Relaxed structures from a DFT study of the step TiCl4 → TiCl3* + Cl* on bare Mo(110)

They can include metastable forms, forms that only their symmetry keeps from distorting, and reference structures, such as a clean host or a free molecule. Many lattices were held, and may come from another functional. Learned potentials proposed many of the starting structures, and made any amorphous part.

A slab (4 Cl, 64 Mo and 1 Ti atoms), relaxed in r2SCAN+rVV10 with the first 32 atoms held:
69
Lattice="10.8912 0 0 -3.6304 10.2683 0 0 0 19" pbc="T T F"
Mo 0.908 1.284 4.75
Mo 3.63 1.284 4.75
Mo 6.353 1.284 4.75
Mo 9.076 1.284 4.75
Mo 0 3.851 4.75
Mo 2.723 3.851 4.75
Mo 5.446 3.851 4.75
Mo 8.168 3.851 4.75
Mo -0.908 6.418 4.75
Mo 1.815 6.418 4.75
Mo 4.538 6.418 4.75
Mo 7.261 6.418 4.75
Mo -1.815 8.985 4.75
Mo 0.908 8.985 4.75
Mo 3.63 8.985 4.75
Mo 6.353 8.985 4.75
Mo 0 0 6.973
Mo 2.723 0 6.973
Mo 5.446 0 6.973
Mo 8.168 0 6.973
Mo -0.908 2.567 6.973
Mo 1.815 2.567 6.973
Mo 4.538 2.567 6.973
Mo 7.261 2.567 6.973
Mo -1.815 5.134 6.973
Mo 0.908 5.134 6.973
Mo 3.63 5.134 6.973
Mo 6.353 5.134 6.973
Mo -2.723 7.701 6.973
Mo 0 7.701 6.973
Mo 2.723 7.701 6.973
Mo 5.446 7.701 6.973
Mo 0.896 1.277 9.182
Mo 3.627 1.297 9.219
Mo 6.374 1.284 9.174
Mo 9.074 1.309 9.187
Mo 0.01 3.848 9.215
Mo 2.733 3.847 9.218
Mo 5.451 3.847 9.228
Mo 8.163 3.859 9.199
Mo -0.918 6.414 9.213
Mo 1.826 6.413 9.217
Mo 4.54 6.43 9.189
Mo 7.244 6.423 9.209
Mo -1.818 8.989 9.187
Mo 0.894 8.968 9.173
Mo 3.62 8.967 9.208
Mo 6.347 8.982 9.201
Mo 0.055 0.002 11.311
Mo 2.645 0.017 11.307
Mo 8.185 0.064 11.342
Mo -0.863 2.588 11.293
Mo 9.071 5.139 11.318
Mo 0.842 5.165 11.317
Mo 6.348 5.167 11.31
Mo 2.766 7.623 11.349
Mo -2.721 7.716 11.323
Mo -0.039 7.71 11.305
Mo 1.744 10.245 11.339
Mo 4.614 2.475 11.381
Mo 1.799 2.608 11.376
Mo 3.599 5.143 11.362
Mo 5.49 7.713 11.369
Mo 7.246 2.563 11.459
Cl 3.3 3.451 13.287
Ti 6.785 0.554 13.435
Cl 1.773 8.758 13.487
Cl 5.16 9.408 13.65
Cl 7.152 2.756 14.051

A slab (4 Cl, 64 Mo and 1 Ti atoms), relaxed in rev-vdW-DF2 with the first 32 atoms held:
69
Lattice="10.8912 0 0 -3.6304 10.2683 0 0 0 19" pbc="T T F"
Mo 0.908 1.284 4.75
Mo 3.63 1.284 4.75
Mo 6.353 1.284 4.75
Mo 9.076 1.284 4.75
Mo 0 3.851 4.75
Mo 2.723 3.851 4.75
Mo 5.446 3.851 4.75
Mo 8.168 3.851 4.75
Mo -0.908 6.418 4.75
Mo 1.815 6.418 4.75
Mo 4.538 6.418 4.75
Mo 7.261 6.418 4.75
Mo -1.815 8.985 4.75
Mo 0.908 8.985 4.75
Mo 3.63 8.985 4.75
Mo 6.353 8.985 4.75
Mo 0 0 6.973
Mo 2.723 0 6.973
Mo 5.446 0 6.973
Mo 8.168 0 6.973
Mo -0.908 2.567 6.973
Mo 1.815 2.567 6.973
Mo 4.538 2.567 6.973
Mo 7.261 2.567 6.973
Mo -1.815 5.134 6.973
Mo 0.908 5.134 6.973
Mo 3.63 5.134 6.973
Mo 6.353 5.134 6.973
Mo -2.723 7.701 6.973
Mo 0 7.701 6.973
Mo 2.723 7.701 6.973
Mo 5.446 7.701 6.973
Mo 0.896 1.278 9.179
Mo 3.625 1.298 9.215
Mo 6.375 1.282 9.168
Mo 9.074 1.31 9.182
Mo 0.011 3.847 9.21
Mo 2.734 3.847 9.213
Mo 5.452 3.847 9.226
Mo 8.163 3.858 9.196
Mo -0.92 6.414 9.208
Mo 1.826 6.414 9.211
Mo 4.54 6.428 9.184
Mo 7.242 6.425 9.206
Mo -1.818 8.989 9.183
Mo 0.896 8.968 9.168
Mo 3.622 8.967 9.205
Mo 6.347 8.983 9.197
Mo 0.057 0.004 11.307
Mo 2.647 0.017 11.3
Mo 8.185 0.064 11.328
Mo -0.861 2.588 11.289
Mo 9.069 5.138 11.314
Mo 0.839 5.168 11.309
Mo 6.347 5.169 11.306
Mo 2.774 7.623 11.341
Mo -2.721 7.713 11.319
Mo -0.041 7.708 11.299
Mo 1.744 10.244 11.33
Mo 4.624 2.473 11.374
Mo 1.8 2.616 11.37
Mo 3.595 5.138 11.357
Mo 5.49 7.712 11.371
Mo 7.247 2.561 11.458
Cl 3.317 3.435 13.279
Ti 6.791 0.552 13.423
Cl 1.788 8.741 13.47
Cl 5.182 9.369 13.607
Cl 7.222 2.755 14.031

A slab (4 Cl, 64 Mo and 1 Ti atoms), relaxed in PBEsol with the first 32 atoms held:
69
Lattice="10.8912 0 0 -3.6304 10.2683 0 0 0 19" pbc="T T F"
Mo 0.908 1.284 4.75
Mo 3.63 1.284 4.75
Mo 6.353 1.284 4.75
Mo 9.076 1.284 4.75
Mo 0 3.851 4.75
Mo 2.723 3.851 4.75
Mo 5.446 3.851 4.75
Mo 8.168 3.851 4.75
Mo -0.908 6.418 4.75
Mo 1.815 6.418 4.75
Mo 4.538 6.418 4.75
Mo 7.261 6.418 4.75
Mo -1.815 8.985 4.75
Mo 0.908 8.985 4.75
Mo 3.63 8.985 4.75
Mo 6.353 8.985 4.75
Mo 0 0 6.973
Mo 2.723 0 6.973
Mo 5.446 0 6.973
Mo 8.168 0 6.973
Mo -0.908 2.567 6.973
Mo 1.815 2.567 6.973
Mo 4.538 2.567 6.973
Mo 7.261 2.567 6.973
Mo -1.815 5.134 6.973
Mo 0.908 5.134 6.973
Mo 3.63 5.134 6.973
Mo 6.353 5.134 6.973
Mo -2.723 7.701 6.973
Mo 0 7.701 6.973
Mo 2.723 7.701 6.973
Mo 5.446 7.701 6.973
Mo 6.376 1.283 9.141
Mo 0.894 8.966 9.143
Mo 0.895 1.278 9.153
Mo 3.625 1.298 9.191
Mo 9.076 1.315 9.156
Mo 0.011 3.848 9.187
Mo 2.735 3.847 9.187
Mo 5.454 3.847 9.202
Mo 8.162 3.859 9.173
Mo -0.92 6.414 9.184
Mo 1.825 6.412 9.186
Mo 4.541 6.429 9.159
Mo 7.24 6.425 9.184
Mo -1.818 8.987 9.159
Mo 3.62 8.964 9.178
Mo 6.347 8.983 9.174
Mo 2.645 0.015 11.248
Mo -0.862 2.589 11.236
Mo -0.04 7.706 11.247
Mo 0.063 0.007 11.252
Mo 8.189 0.063 11.268
Mo 4.625 2.473 11.324
Mo 1.801 2.619 11.314
Mo 3.593 5.135 11.302
Mo 9.069 5.14 11.26
Mo 0.839 5.166 11.257
Mo 6.349 5.171 11.256
Mo 2.769 7.621 11.286
Mo -2.724 7.715 11.266
Mo 5.495 7.715 11.327
Mo 1.74 10.243 11.276
Mo 7.243 2.555 11.413
Cl 3.308 3.437 13.179
Ti 6.798 0.526 13.338
Cl 1.786 8.742 13.364
Cl 5.162 9.306 13.486
Cl 7.24 2.709 13.949
